Relaxed crystal structures

IrAg (R-3m), relaxed in r2SCAN:
{"group": "R-3m", "cell": {"a": 2.763, "c": 28.166}, "sites": [["Ir", "6c", 0, 0, 0.2041], ["Ag", "6c", 0, 0, 0.3769]]}

IrAg (R-3m), relaxed in r2SCAN:
{"group": "R-3m", "cell": {"a": 2.739, "c": 14.355}, "sites": [["Ir", "3a", 0, 0, 0], ["Ag", "3b", 0, 0, 0.5]]}

IrAg (P4/nmm), relaxed in r2SCAN:
{"group": "P4/nmm", "origin": 2, "cell": {"a": 2.764, "c": 8.223}, "sites": [["Ir", "2c", 0.25, 0.25, 0.1053], ["Ag", "2c", 0.25, 0.25, 0.6332]]}

IrAg (P4/nmm), relaxed in r2SCAN:
{"group": "P4/nmm", "origin": 2, "cell": {"a": 2.754, "c": 164.255}, "sites": [["Ir", "2c", 0.25, 0.25, 0.0058], ["Ir", "2c", 0.25, 0.25, 0.9826], ["Ir", "2c", 0.25, 0.25, 0.029], ["Ir", "2c", 0.25, 0.25, 0.9595], ["Ir", "2c", 0.25, 0.25, 0.0521], ["Ir", "2c", 0.25, 0.25, 0.9363], ["Ir", "2c", 0.25, 0.25, 0.0753], ["Ir", "2c", 0.25, 0.25, 0.9131], ["Ir", "2c", 0.25, 0.25, 0.0984], ["Ir", "2c", 0.25, 0.25, 0.89], ["Ir", "2c", 0.25, 0.25, 0.1216], ["Ir", "2c", 0.25, 0.25, 0.8668], ["Ir", "2c", 0.25, 0.25, 0.1447], ["Ir", "2c", 0.25, 0.25, 0.8437], ["Ir", "2c", 0.25, 0.25, 0.1679], ["Ir", "2c", 0.25, 0.25, 0.8205], ["Ir", "2c", 0.25, 0.25, 0.191], ["Ir", "2c", 0.25, 0.25, 0.7974], ["Ir", "2c", 0.25, 0.25, 0.2144], ["Ir", "2c", 0.25, 0.25, 0.7746], ["Ag", "2c", 0.25, 0.25, 0.2384], ["Ag", "2c", 0.25, 0.25, 0.7482], ["Ag", "2c", 0.25, 0.25, 0.2652], ["Ag", "2c", 0.25, 0.25, 0.7214], ["Ag", "2c", 0.25, 0.25, 0.292], ["Ag", "2c", 0.25, 0.25, 0.6946], ["Ag", "2c", 0.25, 0.25, 0.3188], ["Ag", "2c", 0.25, 0.25, 0.6678], ["Ag", "2c", 0.25, 0.25, 0.3456], ["Ag", "2c", 0.25, 0.25, 0.6409], ["Ag", "2c", 0.25, 0.25, 0.3725], ["Ag", "2c", 0.25, 0.25, 0.6141], ["Ag", "2c", 0.25, 0.25, 0.3993], ["Ag", "2c", 0.25, 0.25, 0.5873], ["Ag", "2c", 0.25, 0.25, 0.4262], ["Ag", "2c", 0.25, 0.25, 0.5604], ["Ag", "2c", 0.25, 0.25, 0.453], ["Ag", "2c", 0.25, 0.25, 0.5336], ["Ag", "2c", 0.25, 0.25, 0.4799], ["Ag", "2c", 0.25, 0.25, 0.5067]]}

IrAg (P-3m1), relaxed in r2SCAN:
{"group": "P-3m1", "cell": {"a": 2.767, "c": 182.127}, "sites": [["Ir", "1a", 0, 0, 0], ["Ir", "2d", "1/3", "2/3", 0.0121], ["Ir", "2d", "1/3", "2/3", 0.9758], ["Ir", "2c", 0, 0, 0.0362], ["Ir", "2d", "1/3", "2/3", 0.0483], ["Ir", "2d", "1/3", "2/3", 0.9396], ["Ir", "2c", 0, 0, 0.0725], ["Ir", "2d", "1/3", "2/3", 0.0846], ["Ir", "2d", "1/3", "2/3", 0.9034], ["Ir", "2c", 0, 0, 0.1087], ["Ir", "2d", "1/3", "2/3", 0.1208], ["Ir", "2d", "1/3", "2/3", 0.8671], ["Ir", "2c", 0, 0, 0.145], ["Ir", "2d", "1/3", "2/3", 0.1571], ["Ir", "2d", "1/3", "2/3", 0.8309], ["Ir", "2c", 0, 0, 0.1812], ["Ir", "2d", "1/3", "2/3", 0.1933], ["Ir", "2d", "1/3", "2/3", 0.7946], ["Ir", "2c", 0, 0, 0.2175], ["Ir", "2d", "1/3", "2/3", 0.2293], ["Ag", "2d", "1/3", "2/3", 0.7575], ["Ag", "2c", 0, 0, 0.2559], ["Ag", "2d", "1/3", "2/3", 0.2695], ["Ag", "2d", "1/3", "2/3", 0.717], ["Ag", "2c", 0, 0, 0.2966], ["Ag", "2d", "1/3", "2/3", 0.3102], ["Ag", "2d", "1/3", "2/3", 0.6763], ["Ag", "2c", 0, 0, 0.3373], ["Ag", "2d", "1/3", "2/3", 0.3508], ["Ag", "2d", "1/3", "2/3", 0.6356], ["Ag", "2c", 0, 0, 0.378], ["Ag", "2d", "1/3", "2/3", 0.3915], ["Ag", "2d", "1/3", "2/3", 0.5949], ["Ag", "2c", 0, 0, 0.4186], ["Ag", "2d", "1/3", "2/3", 0.4322], ["Ag", "2d", "1/3", "2/3", 0.5542], ["Ag", "2c", 0, 0, 0.4593], ["Ag", "2d", "1/3", "2/3", 0.4729], ["Ag", "2d", "1/3", "2/3", 0.5136], ["Ag", "1b", 0, 0, 0.5]]}

IrAg (P2/m), relaxed in r2SCAN:
{"group": "P2/m", "cell": {"a": 4.719, "b": 2.755, "c": 96.247, "beta": 91.38}, "sites": [["Ir", "2m", 0.1728, 0, 0.0115], ["Ir", "2n", 0.6727, 0.5, 0.0115], ["Ir", "2m", 0.5183, 0, 0.0345], ["Ir", "2n", 0.0183, 0.5, 0.0345], ["Ir", "2m", 0.8638, 0, 0.0575], ["Ir", "2n", 0.3639, 0.5, 0.0575], ["Ir", "2m", 0.2094, 0, 0.0804], ["Ir", "2n", 0.7094, 0.5, 0.0804], ["Ir", "2m", 0.5549, 0, 0.1034], ["Ir", "2n", 0.0549, 0.5, 0.1034], ["Ir", "2m", 0.9004, 0, 0.1264], ["Ir", "2n", 0.4005, 0.5, 0.1264], ["Ir", "2m", 0.2463, 0, 0.1494], ["Ir", "2n", 0.746, 0.5, 0.1494], ["Ir", "2m", 0.5911, 0, 0.1724], ["Ir", "2n", 0.0919, 0.5, 0.1724], ["Ir", "2m", 0.9375, 0, 0.1952], ["Ir", "2n", 0.4367, 0.5, 0.1955], ["Ir", "2m", 0.2781, 0, 0.2181], ["Ir", "2n", 0.7867, 0.5, 0.2177], ["Ag", "2m", 0.6368, 0, 0.2415], ["Ag", "2n", 0.1381, 0.5, 0.246], ["Ag", "2n", 0.6409, 0.5, 0.2666], ["Ag", "2m", 0.1444, 0, 0.2746], ["Ag", "2m", 0.6525, 0, 0.2928], ["Ag", "2n", 0.1569, 0.5, 0.3022], ["Ag", "2n", 0.6649, 0.5, 0.3195], ["Ag", "2m", 0.1694, 0, 0.3293], ["Ag", "2m", 0.6773, 0, 0.3464], ["Ag", "2n", 0.182, 0.5, 0.3564], ["Ag", "2n", 0.69, 0.5, 0.3734], ["Ag", "2m", 0.1948, 0, 0.3834], ["Ag", "2m", 0.7027, 0, 0.4004], ["Ag", "2n", 0.2075, 0.5, 0.4105], ["Ag", "2n", 0.7156, 0.5, 0.4274], ["Ag", "2m", 0.2204, 0, 0.4375], ["Ag", "2m", 0.7284, 0, 0.4544], ["Ag", "2n", 0.2332, 0.5, 0.4645], ["Ag", "2n", 0.7412, 0.5, 0.4815], ["Ag", "2m", 0.246, 0, 0.4915]]}

IrAg (P2/m), no spin, relaxed in r2SCAN:
{"group": "P2/m", "cell": {"a": 4.722, "b": 2.759, "c": 38.526, "beta": 93.2}, "sites": [["Ir", "2m", 0.1803, 0, 0.0287], ["Ir", "2n", 0.68, 0.5, 0.0287], ["Ir", "2m", 0.5404, 0, 0.0863], ["Ir", "2n", 0.0413, 0.5, 0.0861], ["Ir", "2m", 0.9012, 0, 0.1432], ["Ir", "2n", 0.4008, 0.5, 0.1439], ["Ir", "2m", 0.2564, 0, 0.2004], ["Ir", "2n", 0.7649, 0.5, 0.1994], ["Ag", "2m", 0.6314, 0, 0.2591], ["Ag", "2n", 0.1363, 0.5, 0.2701], ["Ag", "2n", 0.6641, 0.5, 0.3219], ["Ag", "2m", 0.1734, 0, 0.3416], ["Ag", "2m", 0.696, 0, 0.3873], ["Ag", "2n", 0.207, 0.5, 0.4106], ["Ag", "2n", 0.728, 0.5, 0.4542], ["Ag", "2m", 0.2396, 0, 0.4784]]}

IrAg (Pmmn), relaxed in r2SCAN:
{"group": "Pmmn", "origin": 2, "cell": {"a": 2.762, "b": 3.856, "c": 117.362}, "sites": [["Ir", "2a", 0.25, 0.25, 0.0058], ["Ir", "2a", 0.25, 0.25, 0.9827], ["Ir", "2a", 0.25, 0.25, 0.0288], ["Ir", "2a", 0.25, 0.25, 0.9597], ["Ir", "2a", 0.25, 0.25, 0.0519], ["Ir", "2a", 0.25, 0.25, 0.9366], ["Ir", "2a", 0.25, 0.25, 0.0749], ["Ir", "2a", 0.25, 0.25, 0.9135], ["Ir", "2a", 0.25, 0.25, 0.098], ["Ir", "2a", 0.25, 0.25, 0.8905], ["Ir", "2a", 0.25, 0.25, 0.121], ["Ir", "2a", 0.25, 0.25, 0.8674], ["Ir", "2a", 0.25, 0.25, 0.1441], ["Ir", "2a", 0.25, 0.25, 0.8444], ["Ir", "2a", 0.25, 0.25, 0.1672], ["Ir", "2a", 0.25, 0.25, 0.8213], ["Ir", "2a", 0.25, 0.25, 0.1901], ["Ir", "2a", 0.25, 0.25, 0.7983], ["Ir", "2a", 0.25, 0.25, 0.2133], ["Ir", "2a", 0.25, 0.25, 0.7758], ["Ag", "2a", 0.25, 0.25, 0.2377], ["Ag", "2a", 0.25, 0.25, 0.7493], ["Ag", "2a", 0.25, 0.25, 0.2642], ["Ag", "2a", 0.25, 0.25, 0.7224], ["Ag", "2a", 0.25, 0.25, 0.2912], ["Ag", "2a", 0.25, 0.25, 0.6954], ["Ag", "2a", 0.25, 0.25, 0.3181], ["Ag", "2a", 0.25, 0.25, 0.6684], ["Ag", "2a", 0.25, 0.25, 0.345], ["Ag", "2a", 0.25, 0.25, 0.6415], ["Ag", "2a", 0.25, 0.25, 0.372], ["Ag", "2a", 0.25, 0.25, 0.6145], ["Ag", "2a", 0.25, 0.25, 0.3989], ["Ag", "2a", 0.25, 0.25, 0.5876], ["Ag", "2a", 0.25, 0.25, 0.4259], ["Ag", "2a", 0.25, 0.25, 0.5606], ["Ag", "2a", 0.25, 0.25, 0.4528], ["Ag", "2a", 0.25, 0.25, 0.5337], ["Ag", "2a", 0.25, 0.25, 0.4798], ["Ag", "2a", 0.25, 0.25, 0.5067]]}

IrAg (P4/nmm), relaxed in r2SCAN:
{"group": "P4/nmm", "origin": 2, "cell": {"a": 2.754, "c": 98.537}, "sites": [["Ir", "2c", 0.25, 0.25, 0.0097], ["Ir", "2c", 0.25, 0.25, 0.0483], ["Ir", "2c", 0.25, 0.25, 0.0868], ["Ir", "2c", 0.25, 0.25, 0.1255], ["Ir", "2c", 0.25, 0.25, 0.164], ["Ir", "2c", 0.25, 0.25, 0.2029], ["Ir", "2c", 0.25, 0.25, 0.7788], ["Ir", "2c", 0.25, 0.25, 0.8167], ["Ir", "2c", 0.25, 0.25, 0.8553], ["Ir", "2c", 0.25, 0.25, 0.8939], ["Ir", "2c", 0.25, 0.25, 0.9324], ["Ir", "2c", 0.25, 0.25, 0.9711], ["Ag", "2c", 0.25, 0.25, 0.243], ["Ag", "2c", 0.25, 0.25, 0.2876], ["Ag", "2c", 0.25, 0.25, 0.3323], ["Ag", "2c", 0.25, 0.25, 0.377], ["Ag", "2c", 0.25, 0.25, 0.4217], ["Ag", "2c", 0.25, 0.25, 0.4665], ["Ag", "2c", 0.25, 0.25, 0.5112], ["Ag", "2c", 0.25, 0.25, 0.5559], ["Ag", "2c", 0.25, 0.25, 0.6006], ["Ag", "2c", 0.25, 0.25, 0.6454], ["Ag", "2c", 0.25, 0.25, 0.6901], ["Ag", "2c", 0.25, 0.25, 0.7347]]}
